Relaxed structures: amorphous C29N25H23Si23 at 2.001 g/cm³

A learned potential made each cell by melting and quenching, and DFT then relaxed it at 0 K.

A cell of the glass, at a fixed density (C34H27N29Si27), relaxed in r2SCAN+rVV10:
117
Lattice="10.9913 0 0 0 10.9913 0 0 0 10.9913" pbc="T T T"
Si 6.476 9.012 0.024
H 0.955 9.421 0.048
H 7.527 10.058 0.032
H 1.801 3.484 0.052
C 7.042 4.84 0.16
H 9.952 10.75 0.222
Si 9.043 7.456 0.465
C 5.874 2.737 0.568
N 7.228 7.513 0.591
N 9.794 5.837 0.668
C 3.98 8.439 0.712
N 1.812 6.601 0.919
Si 0.469 5.323 1.039
C 5.056 9.356 1.15
H 9.477 2.541 1.349
Si 8.55 4.749 1.304
C 5.2 2.033 1.43
H 4.106 2.125 1.429
Si 6.481 6.129 1.457
C 9.569 8.601 1.8
N 8.945 3.188 1.928
Si 3.461 7.173 1.895
H 8.893 9.445 1.954
C 4.923 10.227 2.179
N 1.816 1.284 2.293
N 4.86 6.228 2.31
C 10.755 8.673 2.435
Si 1 7.34 2.458
N 7.761 5.604 2.605
H 3.919 10.212 2.62
Si 5.783 0.829 2.692
C 0.364 5.654 2.996
N 7.528 0.87 3.06
C 2.414 0.975 3.24
N 2.477 7.779 3.197
Si 8.251 2.418 3.32
H 10.301 5.765 3.274
C 0.13 9.787 3.29
H 1.174 10.064 3.294
C 7.749 10.726 3.906
N 1.824 4.038 4.034
Si 4.821 5.756 4.043
H 8.506 7.972 3.955
C 10.26 10.493 4.038
N 5.078 1.316 4.207
N 7.167 3.456 4.163
C 1.139 5.104 4.187
H 6.827 10.21 4.185
Si 7.603 5.169 4.271
C 8.872 10.079 4.26
C 9.648 2.353 4.543
N 4.436 4.116 4.46
H 10.657 0.349 4.584
Si 3.522 0.683 4.716
N 6.333 6.112 4.762
C 8.687 8.669 4.78
Si 5.654 2.91 4.861
Si 2.88 8.178 4.86
N 4.15 7.037 5.016
N 3.339 9.936 5.216
N 10.46 2.593 5.338
Si 2.955 3.664 5.288
H 9.573 8.318 5.311
N 8.825 5.501 5.482
H 7.835 8.625 5.452
N 3.047 1.981 5.818
Si 5.616 7.156 5.945
Si 1.36 5.839 6.079
N 1.745 7.592 6.06
N 5.667 8.851 6.446
N 5.691 2.774 6.566
N 2.577 4.683 6.647
C 9.094 5.911 6.591
H 10.709 9.534 6.646
Si 4.256 9.794 6.719
H 0.051 0.782 7.118
Si 4.227 1.975 7.1
N 4.759 0.359 7.231
H 5.774 0.424 7.156
H 0.387 2.999 7.374
H 8.221 9.877 7.609
C 6.101 6.645 7.663
Si 1.572 8.286 7.697
C 10.91 9.182 7.667
C 9.529 6.33 7.782
N 8.06 8.916 7.901
Si 6.43 8.427 7.984
Si 5.65 3.764 8.054
C 3.27 9.035 8.1
C 0.015 0.602 8.196
Si 0.268 5.733 8.171
C 5.816 5.522 8.326
Si 9.493 8.099 8.346
N 3.972 3.087 8.394
Si 2.775 4.337 8.404
C 0.448 2.955 8.462
C 10.898 10.322 8.64
N 1.206 7.047 8.909
C 0.213 1.75 9.02
H 7.879 3.336 9.05
C 0.925 4.183 9.13
H 5.659 10.347 9.224
H 6.82 1.937 9.264
C 6.856 3.032 9.317
C 4.033 8.904 9.254
C 5.519 9.262 9.37
N 3.322 5.491 9.583
H 4.361 5.573 9.631
H 0.288 1.588 10.093
Si 2.391 6.812 10.134
N 9.69 8.271 10.084
H 7.184 5.419 10.232
C 3.512 8.247 10.429
Si 10.648 9.734 10.383
C 6.531 3.498 10.727
C 0.888 4.005 10.724
H 0.079 3.283 10.901

A cell of the glass, at a fixed density (C34H27N29Si27), relaxed in r2SCAN+rVV10:
117
Lattice="10.9913 0 0 0 10.9913 0 0 0 10.9913" pbc="T T T"
C 8.581 3.131 0.095
N 4.691 6.197 0.204
C 8.502 8.231 0.174
C 8.518 9.774 0.387
H 8.655 5.687 0.538
Si 6.794 2.995 0.604
H 9.39 7.833 0.688
C 7.241 7.607 0.846
N 6.671 1.43 1.376
H 6.757 8.387 1.435
N 5.726 4.017 1.525
H 7.523 6.801 1.532
C 4.806 9.641 1.523
Si 4.065 3.38 1.586
C 8.522 10.22 1.657
Si 5.256 0.429 1.812
Si 4.987 5.604 1.814
H 3.077 1.292 1.85
N 3.997 1.7 2.024
H 3.57 8.107 2.369
H 8.614 9.41 2.384
Si 7.808 0.71 2.544
C 4.577 8.521 2.574
N 3.695 4.712 2.709
C 5.351 7.118 2.899
H 0.576 8.645 3.112
N 6.307 10.914 3.321
H 10.464 10.003 3.413
H 9.875 8.324 3.487
H 4.476 8.96 3.574
N 8.619 1.51 3.733
H 3.449 2.22 3.712
H 7.641 8.671 3.735
C 10.716 8.983 3.717
H 6.233 2.953 3.942
H 1.334 5.646 3.978
N 5.853 6.743 4.011
C 6.19 10.082 4.308
Si 3.367 4.624 4.407
C 1.643 2.661 4.611
C 3.031 2.702 4.627
C 7.205 9.028 4.679
H 2.3 9.413 4.726
N 0.487 2.744 4.771
N 1.957 5.534 4.772
N 6.539 2.957 4.91
H 5.266 10.111 4.895
Si 8.072 2.18 5.151
H 8.037 9.493 5.22
Si 6.572 7.366 5.456
Si 0.175 8.882 5.511
N 1.76 9.512 5.578
N 4.457 4.824 5.734
H 2.911 0.948 5.841
C 3.476 1.875 5.834
N 9.005 3.571 5.855
N 8.006 6.458 5.969
N 0.009 7.174 6.021
Si 5.56 3.535 6.166
Si 10.598 3.184 6.271
Si 1.245 6.006 6.285
H 2.367 9.351 6.385
N 8.083 1.009 6.569
C 4.51 2.093 6.68
Si 8.154 4.843 6.727
Si 9.47 7.021 6.832
N 5.399 7.242 6.809
C 9.999 9.715 6.772
Si 4.265 5.932 7.06
H 7.364 9.176 7.104
H 2.943 0.301 7.208
N 10.858 1.777 7.2
C 0.441 4.537 7.218
N 2.617 6.465 7.241
N 6.47 9.65 7.178
Si 9.663 0.516 7.288
N 6.707 4.123 7.332
Si 6.727 0.32 7.45
C 9.378 8.734 7.525
H 1.323 4.008 7.623
C 4.935 1.055 7.682
C 3.702 0.061 7.945
Si 5.283 8.63 7.873
C 3.683 9.504 7.923
C 9.284 5.657 8.11
C 10.4 4.661 8.348
N 4.566 5.116 8.608
Si 6.162 4.483 8.933
Si 2.306 7.079 8.853
C 2.855 8.9 8.869
C 8.807 8.891 8.852
Si 10.95 1.939 8.996
N 9.838 0.579 9.077
H 0.836 7.128 9.102
N 7.124 0.436 9.159
C 10.293 3.695 9.34
C 8.525 6.234 9.433
Si 5.717 1.381 9.465
N 7.025 5.913 9.513
Si 3.01 0.436 9.632
C 8.634 7.823 9.697
N 5.44 8.456 9.659
Si 8.542 10.594 9.712
C 1.738 1.837 9.775
N 6.057 3.021 9.953
Si 3.618 5.419 10.049
C 2.628 9.66 10.112
C 2.347 2.86 10.37
C 9.329 4.027 10.394
N 4.607 0.457 10.461
Si 6.064 7.055 10.493
C 9.21 5.508 10.614
H 10.225 5.91 10.737
H 8.824 2.089 10.842
H 1.855 9.335 10.81
Si 4.523 9.622 10.755
C 3.092 3.778 10.955

A cell of the glass, at a fixed density (C34H27N29Si27), relaxed in r2SCAN+rVV10:
117
Lattice="10.9913 0 0 0 10.9913 0 0 0 10.9913" pbc="T T T"
N 10.025 4.865 0.229
N 8.846 2.433 0.252
H 7.269 6.695 0.331
N 0.319 7.462 0.299
H 4.504 4.357 0.444
Si 6.482 10.848 0.395
N 3.034 6.875 0.531
C 0.556 1.4 0.768
Si 3.289 8.544 0.891
C 7.117 9.382 1.113
C 6.722 6.949 1.245
C 6.416 1.484 1.266
H 2.537 6.496 1.34
C 6.266 8.333 1.298
Si 8.89 9.531 1.273
H 2.614 1.161 1.433
Si 9.833 1.682 1.441
H 5.934 6.216 1.44
H 1.934 2.771 1.518
C 1.703 1.705 1.682
C 4.915 8.6 1.81
Si 9.86 4.666 1.94
Si 10.921 7.467 1.932
N 9.298 8.034 2.111
N 9.329 0.051 2.196
C 2.266 9.129 2.3
H 4.932 9.537 2.365
N 0.078 5.826 2.523
C 6.582 1.817 2.567
N 9.899 3.004 2.554
Si 7.978 6.967 2.632
H 4.69 7.824 2.558
H 1.48 1.579 2.741
N 8.494 5.326 2.719
C 1.003 8.736 2.668
H 6.977 2.799 2.838
H 7.746 4.701 2.997
H 3.597 10.788 3.074
H 2.529 4.69 3.24
C 2.677 10.226 3.169
H 5.593 0.122 3.418
C 6.192 0.997 3.664
Si 9.941 10.612 3.747
C 0.579 9.584 3.764
H 3.128 6.209 3.986
C 2.485 5.335 4.141
Si 0.602 5.596 4.117
N 7.2 7.448 4.06
C 1.697 10.505 4.071
Si 9.969 2.718 4.234
N 10.454 1.069 4.594
N 0.201 3.925 4.669
N 9.245 9.391 4.879
C 6.218 1.382 4.991
Si 7.812 8.545 5.038
C 8.268 2.993 5.157
H 4.882 4.2 5.247
Si 10.899 8.699 5.241
C 2.838 4.528 5.306
N 0.126 6.883 5.273
H 4.549 0.051 5.366
Si 0.897 0.487 5.435
C 7.042 2.445 5.499
C 5.066 0.915 5.79
C 8.55 4.166 5.836
H 4.467 5.789 5.839
Si 1.336 3.554 5.918
C 4.16 4.736 5.895
N 1.573 1.855 6.256
C 9.025 5.198 6.288
H 6.598 2.956 6.354
N 0.521 9.948 6.365
C 6.914 8.842 6.605
Si 10.628 5.884 6.685
C 4.515 1.615 6.801
H 4.297 4.332 6.897
H 5.091 2.454 7.191
N 0.731 4.57 7.198
C 2.59 8.133 7.436
H 9.971 8.187 7.375
Si 2.804 1.55 7.512
N 6.364 9.007 7.616
Si 1.551 9.582 7.669
C 10.213 7.203 7.83
C 3.289 7.332 8.043
N 2.405 0.024 8.167
H 4.52 5.62 8.332
H 9.065 10.424 8.26
H 0.045 0.971 8.437
N 2.634 2.982 8.519
H 7.857 4.923 8.496
Si 1.132 3.841 8.769
N 5.503 3.54 8.947
C 4.038 6.443 8.873
C 10.164 7.126 9.148
C 7.889 4.117 9.231
N 0.839 9.461 9.235
N 10.724 2.884 9.288
H 4.872 6.992 9.339
C 10.687 1.349 9.405
C 6.712 3.403 9.506
Si 9.113 0.059 9.604
Si 4.028 3.011 9.66
N 1.404 5.209 9.81
Si 1.9 10.715 9.814
N 7.51 0.49 10.124
Si 10.683 8.594 10.119
N 4.018 1.432 10.192
Si 9.403 3.63 10.159
Si 3.006 5.698 10.282
Si 0.005 6.026 10.395
C 0.731 0.978 10.486
Si 4.431 10.937 10.569
N 3.161 9.838 10.704
N 9.636 9.785 10.74
Si 7.248 2.111 10.752
N 3.672 4.222 10.861

A cell of the glass, at a fixed density (C35H28N30Si27), relaxed in r2SCAN+rVV10:
120
Lattice="11.0528 0 0 0 11.0528 0 0 0 11.0528" pbc="T T T"
Si 3.005 4.511 0.048
C 6.322 10.597 0.034
Si 4.184 7.167 0.136
N 4.398 5.429 0.226
Si 9.149 10.906 0.193
Si 1.019 7.246 0.323
H 5.346 10.197 0.316
Si 10.339 2.417 0.525
C 1.872 10.427 0.452
C 7.483 10.084 0.557
N 8.873 1.562 0.71
C 2.674 8.186 0.752
N 10.847 4.153 0.908
N 10.709 6.976 1.108
N 5.563 7.361 1.115
H 4.748 2.082 1.321
Si 5.713 5.603 1.431
N 7.189 4.88 1.476
N 7.646 9.099 1.544
N 2.592 3.894 1.606
N 10.076 10.372 1.591
N 0.428 1.778 1.718
C 1.748 10.15 1.792
Si 10.029 5.718 1.897
Si 1.014 3.393 2.048
C 2.247 8.802 2.034
C 8.363 5.018 2.13
Si 7.989 1.584 2.344
C 5.004 2.487 2.312
Si 6.275 8.324 2.333
Si 0.318 0.156 2.389
H 4.141 9.611 2.543
Si 8.878 9.683 2.658
C 6.24 2.254 2.791
Si 3.835 3.855 2.874
N 4.816 5.291 2.938
C 5.142 9.666 2.973
C 9.019 4.231 3.101
H 2.436 6.991 3.157
N 8.124 0.107 3.304
C 2.232 8.059 3.252
C 8.712 2.863 3.553
C 0.56 4.126 3.635
C 10.335 4.915 3.563
N 6.718 7.241 3.696
N 9.25 8.572 3.797
C 5.333 10.66 3.863
H 4.484 0.263 4.077
H 9.529 2.446 4.149
N 0.078 0.212 4.213
N 2.857 3.651 4.322
Si 5.786 5.811 4.281
Si 7.033 2.853 4.404
H 10.211 5.575 4.429
C 1.558 4.178 4.546
C 2.081 8.571 4.49
Si 7.925 8.116 4.643
Si 7.01 10.975 4.635
H 1.961 9.634 4.66
N 6.504 4.375 4.997
H 3.391 3.555 5.178
C 10.813 0.002 5.354
H 2.115 7.927 5.362
H 1.425 4.662 5.519
N 7.017 1.489 5.562
H 4.246 7.336 5.568
N 7.289 9.467 5.579
C 4.953 6.526 5.759
N 8.581 6.931 5.85
H 6.569 4.492 6.022
H 3.937 0.188 6.535
C 9.424 6.508 6.546
H 0.621 8.901 6.647
C 10.551 10.755 6.693
C 3.832 10.275 7.032
H 1.542 5.958 7.097
C 5.421 6.434 7.058
Si 6.767 9.627 7.242
H 2.801 9.967 7.227
Si 7.328 1.561 7.283
H 0.23 2.936 7.322
C 0.029 9.574 7.263
C 4.885 9.534 7.39
H 5.074 2.463 7.628
H 2.89 2.658 7.745
C 6.321 5.562 7.688
N 7.694 10.98 7.723
N 1.173 6.627 7.771
N 8.95 2.043 7.972
Si 9.324 0.309 8.056
H 3.219 4.438 8.104
Si 10.494 6.358 8.078
Si 5.084 7.866 8.2
C 5.889 2.216 8.311
Si 10.267 3.062 8.397
N 6.827 8.323 8.429
C 3 3.442 8.492
C 7.258 5.555 8.63
H 6.164 3.159 8.794
N 10.343 4.823 8.84
N 9.701 7.651 8.916
Si 10.721 9.126 9.03
Si 2.145 7.04 9.142
H 7.563 4.685 9.207
Si 7.955 7.264 9.183
H 4.462 0.775 9.268
C 5.471 1.174 9.325
N 3.861 7.344 9.394
N 9.858 10.595 9.595
C 2.914 3.188 9.803
C 1.187 8.459 9.939
N 10.938 2.705 9.964
H 3.132 9.53 10.029
H 7.363 1.103 10.086
H 2.739 2.16 10.116
C 6.383 0.637 10.157
Si 0.228 4.447 10.268
N 1.657 5.638 10.436
C 2.317 9.264 10.712
H 1.562 0.298 11.024

A cell of the glass, at a fixed density (C35H28N30Si28), relaxed in r2SCAN+rVV10:
121
Lattice="11.1161 0 0 0 11.1161 0 0 0 11.1161" pbc="T T T"
N 6.578 6.938 0.342
H 9.563 10.341 0.311
N 10.076 2.949 0.529
Si 0.021 6.575 0.515
N 5.805 3.117 0.685
N 3.529 7.297 0.662
H 2.437 4.291 0.832
C 6.876 10.263 0.9
Si 8.171 6.552 1.033
Si 9.561 1.429 1.237
Si 5.198 7.041 1.357
N 0.605 7.884 1.514
H 1.745 10.599 1.499
Si 9.786 4.224 1.685
C 8.02 4.793 1.662
N 11.092 5.288 1.685
Si 6.283 4.327 1.867
Si 2.315 7.527 1.939
H 7.379 1.081 2.136
N 5.04 5.457 2.075
N 8.65 7.87 2.083
C 6.924 10.241 2.146
N 8.152 1.752 2.184
H 1.926 1.867 2.633
Si 10.324 8.213 2.598
C 1.877 10.796 2.559
N 2.399 5.972 2.818
N 5.741 7.919 2.814
Si 8.061 3.241 2.98
Si 7.364 8.725 3.008
Si 10.601 0.251 3.118
C 2.049 0.915 3.132
Si 0.86 5.254 3.166
C 2.997 8.636 3.205
N 6.475 3.524 3.417
N 9.662 3.575 3.37
Si 3.912 5.342 3.353
N 10.229 9.744 3.441
C 2.46 9.844 3.525
N 1.117 3.632 3.76
Si 4.579 8.109 4.05
N 3.904 3.799 4.072
C 10.359 7.26 4.146
H 5.28 0.741 4.306
N 10.602 1.249 4.535
Si 10.793 2.979 4.505
C 11.03 6.145 4.494
C 2.406 0.755 4.551
Si 5.413 3.173 4.692
N 7.84 8.9 4.692
N 4.362 6.425 4.791
C 2.663 10.534 4.784
Si 2.421 3.587 4.895
Si 9.618 8.773 4.99
C 5.539 1.393 5.146
H 10.835 0.73 5.385
H 6.594 1.193 5.386
N 4.953 9.074 5.391
C 2.397 1.847 5.512
N 2.094 5.005 5.861
H 4.954 1.093 6.016
Si 5.712 6.056 6.02
Si 6.634 8.829 6.018
N 10.805 3.685 6.122
Si 0.355 5.339 6.091
Si 3.072 6.384 6.137
Si 3.361 9.418 6.101
C 5.958 4.228 6.174
N 2.352 7.931 6.194
H 7.046 4.073 6.274
N 10.548 9.037 6.323
N 6.71 7.2 6.509
C 1.965 1.658 6.744
H 8.75 1.08 7.035
Si 0.684 8.166 7.001
N 6.96 10.04 7.123
C 5.261 3.73 7.4
N 0.311 6.426 7.449
Si 10.93 2.918 7.691
C 1.245 1.693 7.806
H 5.538 2.741 7.763
C 3.966 5.823 7.784
C 3.456 10.037 7.833
H 3.787 11.085 7.851
C 8.729 1.272 8.117
C 4.335 4.428 8.071
H 4.302 9.484 8.257
C 7.002 10.504 8.31
H 3.272 7.656 8.543
C 1.139 9.139 8.515
C 9.465 2.353 8.589
C 2.246 9.873 8.714
C 7.971 0.354 8.836
H 1.575 1.435 8.808
C 3.524 6.629 8.798
N 0.287 3.996 8.944
H 3.899 3.97 8.948
Si 0.137 5.704 9.015
H 10.401 10.021 8.986
H 8.718 5.688 9.205
C 11.095 9.31 9.445
H 5.836 9.052 9.489
C 6.148 10.102 9.525
H 5.244 10.724 9.538
H 10.506 8.4 9.599
H 2.293 10.468 9.635
C 9.567 5.542 9.888
Si 9.95 3.535 9.956
C 8.111 0.08 10.216
H 10.187 0.456 10.315
H 2.361 3.846 10.252
N 1.099 6.414 10.306
H 0.302 9.675 10.424
Si 2.85 6.198 10.502
H 6.618 7.477 10.599
C 7.033 10.456 10.678
C 9.365 0.214 10.995
C 5.604 2.319 10.957
C 2.943 4.415 10.986
N 9.502 6.52 11.021
H 3.936 3.997 11.067
